Relaxed structures: P63/mmc Cd(0001) on Pbca HfO2(010)

10 cells of Cd(0001) on 3 of HfO2(010), with [1-100] along [001]; the film is strained by +1.4% and +1.0% in the plane and −2.9% along its normal. The learned potential PET-MAD placed the film on the substrate, for up to three pairs of terminations. DFT then relaxed up to 6 Å on each side of the interface, with the rest of the substrate held and the rest of the film rigid, and the same atoms of each slab alone.

The interface (Cd50Hf48O96), relaxed in r2SCAN+rVV10:
194
Lattice="0 5.2138 0 -15.1111 0 0 0 0 46.08" pbc="T T F"
O -13.054 3.417 6.756
O -8.017 3.417 6.756
O -2.98 3.417 6.756
O -10.538 4.408 6.759
O -5.501 4.408 6.759
O -0.464 4.408 6.759
Hf -11.42 2.945 7.765
Hf -6.383 2.945 7.765
Hf -1.346 2.945 7.765
Hf -13.939 4.876 7.764
Hf -8.902 4.876 7.764
Hf -3.865 4.876 7.764
O -12.625 1.197 8.572
O -7.588 1.197 8.572
O -2.551 1.197 8.572
O -10.107 1.41 8.572
O -5.07 1.41 8.572
O -0.033 1.41 8.572
O -15.073 3.901 9.185
O -12.554 3.921 9.185
O -10.036 3.901 9.185
O -7.517 3.921 9.185
O -4.999 3.901 9.185
O -2.48 3.921 9.185
Hf -11.321 0.232 10.02
Hf -6.284 0.232 10.02
Hf -1.247 0.232 10.02
Hf -13.84 2.375 10.02
Hf -8.803 2.375 10.02
Hf -3.766 2.375 10.02
O -14.477 0.657 10.963
O -9.44 0.657 10.963
O -4.403 0.657 10.963
O -11.959 1.951 10.964
O -6.922 1.951 10.964
O -1.885 1.951 10.964
O -14.456 3.249 11.778
O -9.419 3.249 11.778
O -4.382 3.249 11.778
O -11.938 4.573 11.778
O -6.901 4.573 11.778
O -1.864 4.573 11.778
Hf -11.304 2.79 12.72
Hf -6.267 2.79 12.72
Hf -1.23 2.79 12.72
Hf -13.823 5.031 12.72
Hf -8.786 5.031 12.72
Hf -3.749 5.031 12.72
O -10.086 1.242 13.633
O -5.049 1.242 13.633
O -0.012 1.242 13.633
O -12.605 1.365 13.633
O -7.568 1.365 13.633
O -2.531 1.365 13.633
O -12.58 3.849 14.102
O -7.543 3.849 14.102
O -2.506 3.849 14.102
O -15.099 3.972 14.102
O -10.062 3.972 14.102
O -5.025 3.972 14.102
Hf -11.362 0.183 15.016
Hf -6.325 0.183 15.016
Hf -1.288 0.183 15.016
Hf -13.881 2.424 15.016
Hf -8.844 2.424 15.016
Hf -3.807 2.424 15.016
O -13.255 0.645 15.95
O -8.218 0.645 15.95
O -3.181 0.645 15.95
O -10.736 1.962 15.95
O -5.699 1.962 15.95
O -0.662 1.962 15.95
O -13.255 3.252 16.769
O -8.218 3.252 16.769
O -3.181 3.252 16.769
O -10.736 4.569 16.769
O -5.699 4.569 16.769
O -0.662 4.569 16.769
Hf -11.362 2.79 17.703
Hf -6.325 2.79 17.703
Hf -1.288 2.79 17.703
Hf -13.881 5.031 17.703
Hf -8.844 5.031 17.703
Hf -3.807 5.031 17.703
O -12.58 1.242 18.617
O -7.543 1.242 18.617
O -2.506 1.242 18.617
O -15.099 1.365 18.617
O -10.062 1.365 18.617
O -5.025 1.365 18.617
O -10.086 3.849 19.086
O -5.049 3.849 19.086
O -0.012 3.849 19.086
O -12.605 3.972 19.086
O -7.568 3.972 19.086
O -2.531 3.972 19.086
Hf -11.304 0.183 20
Hf -6.267 0.183 20
Hf -1.23 0.183 20
Hf -13.823 2.424 20
Hf -8.786 2.424 20
Hf -3.749 2.424 20
O -14.449 0.641 20.94
O -9.409 0.64 20.929
O -4.371 0.641 20.934
O -11.931 1.964 20.936
O -6.889 1.967 20.928
O -1.855 1.964 20.939
O -9.43 3.261 21.746
O -6.906 4.558 21.746
O -14.466 3.259 21.759
O -4.384 3.262 21.752
O -11.95 4.558 21.752
O -1.867 4.56 21.758
Hf -11.313 2.824 22.698
Hf -6.27 2.82 22.684
Hf -1.238 2.821 22.699
Hf -13.829 4.995 22.701
Hf -8.792 4.997 22.686
Hf -3.754 5.001 22.693
O -10.027 1.292 23.534
O -7.507 1.314 23.528
O -4.993 1.291 23.542
O -15.071 1.289 23.559
O -12.549 1.311 23.555
O -2.479 1.315 23.557
O -12.609 3.808 24.127
O -7.57 3.801 24.1
O -2.543 3.805 24.127
O -10.088 4.014 24.105
O -5.059 4.016 24.115
O -0.021 4.007 24.138
Hf -11.362 0.304 24.977
Hf -6.37 0.286 24.958
Hf -1.329 0.292 24.975
Hf -13.897 2.299 24.975
Hf -8.86 2.312 24.954
Hf -3.862 2.318 24.972
O -8.083 0.746 25.894
O -10.546 1.848 25.919
O -5.566 1.814 25.922
O -13.026 0.818 25.961
O -3.011 0.823 25.951
O -0.446 1.754 25.971
Cd -10.795 3.788 28.203
Cd -9.284 1.139 28.256
Cd -12.34 1.204 28.313
Cd -6.233 1.185 28.349
Cd -3.224 1.23 28.33
Cd -0.231 1.174 28.344
Cd -7.776 3.749 28.32
Cd -4.756 3.828 28.282
Cd -1.731 3.797 28.313
Cd -13.812 3.792 28.408
Cd -10.792 2.066 30.982
Cd -7.779 2.05 31.124
Cd -13.817 2.055 31.138
Cd -4.755 2.07 31.076
Cd -1.722 2.066 31.078
Cd -12.293 4.672 31.112
Cd -9.285 4.664 31.093
Cd -6.271 4.661 31.135
Cd -3.246 4.679 31.082
Cd -0.218 4.667 31.16
Cd -12.307 1.177 33.761
Cd -9.285 1.177 33.761
Cd -6.262 1.177 33.761
Cd -3.24 1.177 33.761
Cd -0.218 1.177 33.761
Cd -13.818 3.784 33.761
Cd -10.796 3.784 33.761
Cd -7.774 3.784 33.761
Cd -4.751 3.784 33.761
Cd -1.729 3.784 33.761
Cd -13.821 2.049 36.41
Cd -10.798 2.049 36.41
Cd -7.776 2.049 36.41
Cd -4.754 2.049 36.41
Cd -1.732 2.049 36.41
Cd -12.309 4.656 36.41
Cd -9.287 4.656 36.41
Cd -6.265 4.656 36.41
Cd -3.243 4.656 36.41
Cd -0.221 4.656 36.41
Cd -12.309 1.175 39.164
Cd -9.287 1.175 39.164
Cd -6.265 1.175 39.164
Cd -3.243 1.175 39.164
Cd -0.22 1.175 39.164
Cd -13.82 3.782 39.164
Cd -10.798 3.782 39.164
Cd -7.776 3.782 39.164
Cd -4.754 3.782 39.164
Cd -1.732 3.782 39.164

The strained slab of P63/mmc Cd(0001) alone (Cd50), relaxed in r2SCAN+rVV10:
50
Lattice="0 5.2138 0 -15.1111 0 0 0 0 24" pbc="T T F"
Cd -12.312 1.15 6.601
Cd -9.29 1.15 6.601
Cd -6.268 1.15 6.601
Cd -3.245 1.15 6.601
Cd -0.223 1.15 6.601
Cd -13.823 3.757 6.601
Cd -10.801 3.757 6.601
Cd -7.779 3.757 6.601
Cd -4.757 3.757 6.601
Cd -1.734 3.757 6.601
Cd -13.823 2.027 9.354
Cd -10.801 2.027 9.354
Cd -7.779 2.027 9.354
Cd -4.757 2.027 9.354
Cd -1.734 2.027 9.354
Cd -12.312 4.633 9.354
Cd -9.29 4.633 9.354
Cd -6.268 4.633 9.354
Cd -3.245 4.633 9.354
Cd -0.223 4.633 9.354
Cd -12.309 1.153 11.996
Cd -9.287 1.153 11.996
Cd -6.265 1.153 11.996
Cd -3.243 1.153 11.996
Cd -0.22 1.153 11.996
Cd -13.82 3.76 11.996
Cd -10.798 3.76 11.996
Cd -7.776 3.76 11.996
Cd -4.754 3.76 11.996
Cd -1.732 3.76 11.996
Cd -13.823 2.026 14.645
Cd -10.801 2.026 14.645
Cd -7.779 2.026 14.645
Cd -4.756 2.026 14.645
Cd -1.734 2.026 14.645
Cd -12.312 4.633 14.645
Cd -9.29 4.633 14.645
Cd -6.267 4.633 14.645
Cd -3.245 4.633 14.645
Cd -0.223 4.633 14.645
Cd -12.312 1.151 17.399
Cd -9.29 1.151 17.399
Cd -6.267 1.151 17.399
Cd -3.245 1.151 17.399
Cd -0.223 1.151 17.399
Cd -13.823 3.758 17.399
Cd -10.801 3.758 17.399
Cd -7.778 3.758 17.399
Cd -4.756 3.758 17.399
Cd -1.734 3.758 17.399
